Relaxed surfaces of ZrMo2O8 (P4/nnc)

Miller indices refer to the conventional cell with roughly a = 6.1 Å, c = 8.9 Å. A slab's termination, or an adsorbate's site, needn't be the most stable one. Unless it was free, the lattice is the bulk crystal's, which may come from another functional.

A (101) slab (12 Mo, 48 O and 6 Zr atoms), relaxed in r2SCAN:
66
Lattice="6.0834 0 0 0 10.8053 0 0 0 30.8812" pbc="T T F"
O 0.196 0.119 7.245
O 2.846 5.521 7.245
Mo 5.986 0.196 8.891
Mo 3.139 5.599 8.891
O 4.527 1.253 9.103
O 4.599 6.656 9.103
O 3.47 3.905 9.436
O 5.655 9.307 9.436
O 1.409 0.912 9.651
O 1.633 6.315 9.651
Zr 3.044 2.027 10.402
Zr 6.081 7.43 10.402
O 1.321 3.393 10.644
O 1.72 8.795 10.644
O 3.615 0.043 11.208
O 5.51 5.446 11.208
O 4.787 2.663 11.514
O 4.338 8.066 11.514
Mo 6.082 3.858 11.691
Mo 3.043 9.261 11.691
O 2.44 1.98 12.51
O 0.602 7.383 12.51
O 0.599 3.945 13.356
O 2.442 9.348 13.356
Mo 3.035 2.108 14.175
Mo 0.007 7.511 14.175
O 4.331 3.303 14.259
O 4.794 8.705 14.259
O 3.645 0.529 14.675
O 5.48 5.931 14.675
O 1.744 2.621 15.263
O 1.297 8.024 15.263
Zr 6.08 3.955 15.441
Zr 3.045 9.358 15.441
O 1.744 5.289 15.618
O 1.297 10.692 15.618
O 5.48 1.98 16.206
O 3.645 7.382 16.206
O 4.331 4.608 16.622
O 4.794 10.011 16.622
Mo 0.007 0.4 16.706
Mo 3.035 5.803 16.706
O 0.599 3.965 17.525
O 2.442 9.368 17.525
O 0.602 0.528 18.371
O 2.44 5.931 18.371
Mo 6.082 4.052 19.19
Mo 3.043 9.455 19.19
O 4.787 5.247 19.367
O 4.338 10.65 19.367
O 5.51 2.465 19.674
O 3.615 7.867 19.674
O 1.321 4.518 20.238
O 1.72 9.921 20.238
Zr 6.081 0.481 20.479
Zr 3.044 5.884 20.479
O 1.633 1.596 21.231
O 1.409 6.999 21.231
O 3.47 4.006 21.445
O 5.655 9.409 21.445
O 4.599 1.255 21.778
O 4.527 6.657 21.778
Mo 3.139 2.312 21.99
Mo 5.986 7.715 21.99
O 2.846 2.389 23.636
O 0.196 7.792 23.636

A (100) slab (8 Mo, 32 O and 4 Zr atoms), relaxed in r2SCAN:
44
Lattice="6.0834 0 0 0 8.9301 0 0 0 26.7221" pbc="T T F"
O 3.322 3.129 7.34
O 2.762 5.801 7.34
O 1.334 1.295 8.103
O 4.749 7.635 8.103
Mo 2.846 2.189 8.639
Mo 3.238 6.742 8.639
Zr 0 0 9.026
O 4.29 1.162 9.033
O 1.793 7.768 9.033
O 2.444 3.251 10.028
O 3.639 5.679 10.028
O 0.623 1.158 10.673
O 5.46 7.772 10.673
O 4.77 3.192 11.198
O 1.314 5.738 11.198
Zr 3.042 4.465 11.7
Mo 6.074 2.254 11.916
Mo 0.009 6.676 11.916
O 1.272 3.348 12.438
O 4.811 5.582 12.438
O 5.503 1.237 13.233
O 0.58 7.693 13.233
O 3.622 3.228 13.489
O 2.462 5.702 13.489
O 1.77 1.117 14.285
O 4.314 7.813 14.285
Mo 3.051 2.211 14.807
Mo 3.032 6.719 14.807
Zr 0 0 15.022
O 4.355 1.273 15.524
O 1.728 7.657 15.524
O 2.418 3.307 16.049
O 3.665 5.623 16.049
O 0.597 1.214 16.694
O 5.486 7.716 16.694
O 4.835 3.303 17.689
Zr 3.042 4.465 17.696
O 1.249 5.627 17.689
Mo 0.196 2.276 18.083
Mo 5.887 6.654 18.083
O 1.708 3.17 18.619
O 4.376 5.76 18.619
O 5.804 1.336 19.382
O 0.28 7.594 19.382

A (201) slab (16 Mo, 64 O and 8 Zr atoms), relaxed in r2SCAN with the first 50 atoms held:
88
Lattice="6.0834 0 0 0 18.8678 0 0 0 29.643" pbc="T T F"
O 4.34 14.005 11.707
O 0.601 7.063 11.819
Mo 0 3.398 11.942
Mo 3.042 12.832 11.942
O 2.441 9.166 12.066
O 4.785 2.224 12.177
O 1.743 16.272 12.479
O 3.643 18.457 12.486
Zr 0 14.945 12.662
O 3.643 11.433 12.838
O 1.743 13.618 12.845
O 4.785 8.798 13.147
O 2.441 1.856 13.258
Mo 0 7.624 13.382
Mo 3.042 17.058 13.382
O 0.601 3.959 13.505
O 4.34 15.884 13.617
O 1.299 11.065 13.919
O 5.482 13.25 13.926
Zr 3.042 9.738 14.102
O 5.482 6.226 14.277
O 1.299 8.411 14.285
O 4.34 3.591 14.586
O 0.601 15.516 14.698
Mo 3.042 2.417 14.821
Mo 0 11.851 14.821
O 2.441 17.62 14.945
O 4.785 10.677 15.057
O 1.743 5.857 15.358
O 3.643 8.042 15.366
Zr 0 4.53 15.541
O 3.643 1.018 15.717
O 1.743 3.203 15.724
O 4.785 17.251 16.026
O 2.441 10.309 16.138
Mo 3.042 6.644 16.261
Mo 0 16.078 16.261
O 0.601 12.412 16.384
O 4.34 5.47 16.496
O 1.299 0.65 16.798
O 5.482 2.835 16.805
Zr 3.042 18.191 16.981
O 5.482 14.679 17.157
O 1.299 16.864 17.164
O 4.34 12.044 17.466
O 0.601 5.102 17.577
Mo 0 1.436 17.701
Mo 3.042 10.87 17.701
O 2.441 7.205 17.824
O 4.785 0.263 17.936
O 2.793 3.839 7.303
O 4.663 5.417 8.683
O 0.212 17.487 8.7
Mo 3.181 4.351 8.85
O 1.721 5.235 9.477
O 1.352 7.937 9.524
O 3.304 9.962 9.507
O 3.521 2.865 9.829
Zr 6.046 6.439 9.903
O 4.561 0.23 10.182
Mo 5.999 17.996 10.266
O 4.282 7.523 10.359
Mo 2.827 8.63 10.395
O 2.397 12.4 10.438
O 1.424 0.011 10.815
O 1.303 2.657 11.041
O 5.456 4.821 11.099
Zr 3.053 1.294 11.239
O 5.66 16.501 11.238
Zr 6.072 12.974 18.404
O 3.465 16.635 18.405
O 3.669 9.447 18.544
O 1.738 11.611 18.602
O 1.617 14.257 18.828
O 0.644 1.868 19.205
Mo 0.215 5.638 19.248
O 4.843 6.745 19.284
Mo 3.126 15.14 19.377
O 4.564 14.038 19.461
Zr 3.079 7.829 19.74
O 5.604 11.403 19.814
O 5.821 4.306 20.136
O 1.69 6.331 20.119
O 1.321 9.033 20.166
Mo 5.944 9.917 20.793
O 2.829 15.649 20.943
O 4.462 8.851 20.96
O 0.248 10.429 22.34

A (112) slab (16 Mo, 64 O and 8 Zr atoms), relaxed in r2SCAN:
88
Lattice="8.6032 0 0 0 12.4 0 0 0 27.118" pbc="T T F"
O 5.095 3.312 7.721
O 3.508 9.512 7.721
O 7.503 1.977 8.317
O 1.261 4.904 8.275
O 1.1 8.177 8.317
O 7.342 11.104 8.275
O 7.226 4.991 8.48
O 1.378 11.191 8.48
O 1.491 1.796 8.668
Mo 6.428 3.379 8.744
O 7.113 7.996 8.668
Mo 2.176 9.579 8.744
Zr 8.599 0.292 9.012
Zr 0.004 6.492 9.012
Mo 1.676 3.485 9.324
Mo 6.928 9.685 9.324
O 3.292 3.752 10.032
O 5.311 9.952 10.032
O 6.991 0.423 10.379
O 5.851 3.217 10.434
O 1.612 6.623 10.379
O 2.753 9.417 10.434
O 0.514 3.589 10.562
O 8.089 9.789 10.562
O 0.883 0.068 10.867
O 7.72 6.268 10.867
O 5.093 5.488 11.636
O 3.51 11.688 11.636
O 2.687 2.015 11.786
O 5.917 8.215 11.786
Zr 4.317 3.464 11.915
Zr 4.286 9.664 11.915
Mo 6.469 0.347 12.07
Mo 2.181 0.359 12.05
Mo 2.134 6.547 12.07
Mo 6.422 6.559 12.05
O 2.694 4.9 12.333
O 5.909 11.1 12.333
O 5.156 1.492 12.353
O 3.447 7.692 12.353
O 7.836 0.743 13.102
O 0.767 6.943 13.102
O 5.994 3.769 13.392
O 2.609 9.969 13.392
O 1.692 0.14 13.726
O 6.911 6.34 13.726
O 3.535 3.166 14.016
O 5.068 9.366 14.016
O 0.854 2.417 14.765
O 1.608 5.208 14.785
O 7.749 8.617 14.765
O 6.995 11.408 14.785
Mo 2.168 3.562 15.048
Mo 6.435 9.762 15.048
Mo 6.483 3.55 15.068
Mo 2.121 9.75 15.068
Zr 0.016 0.445 15.203
Zr 8.588 6.645 15.203
O 6.988 1.894 15.332
O 1.615 8.094 15.332
O 7.812 4.621 15.482
O 0.791 10.821 15.482
O 5.185 3.841 16.251
O 3.418 10.041 16.251
O 4.816 0.319 16.556
O 3.787 6.519 16.556
O 1.549 0.692 16.684
O 2.69 3.486 16.739
O 7.054 6.892 16.684
O 5.914 9.686 16.739
O 7.593 0.156 17.086
O 1.01 6.357 17.086
Mo 5.977 0.424 17.794
Mo 2.626 6.624 17.794
Zr 4.297 3.617 18.106
Zr 4.306 9.817 18.106
Mo 2.126 0.53 18.374
Mo 6.477 6.73 18.374
O 5.792 2.113 18.45
O 2.811 8.313 18.45
O 5.679 5.117 18.638
O 2.924 11.317 18.638
O 3.202 1.932 18.801
O 3.041 5.204 18.843
O 5.402 8.132 18.801
O 5.562 11.404 18.843
O 0.793 0.597 19.397
O 7.81 6.797 19.397
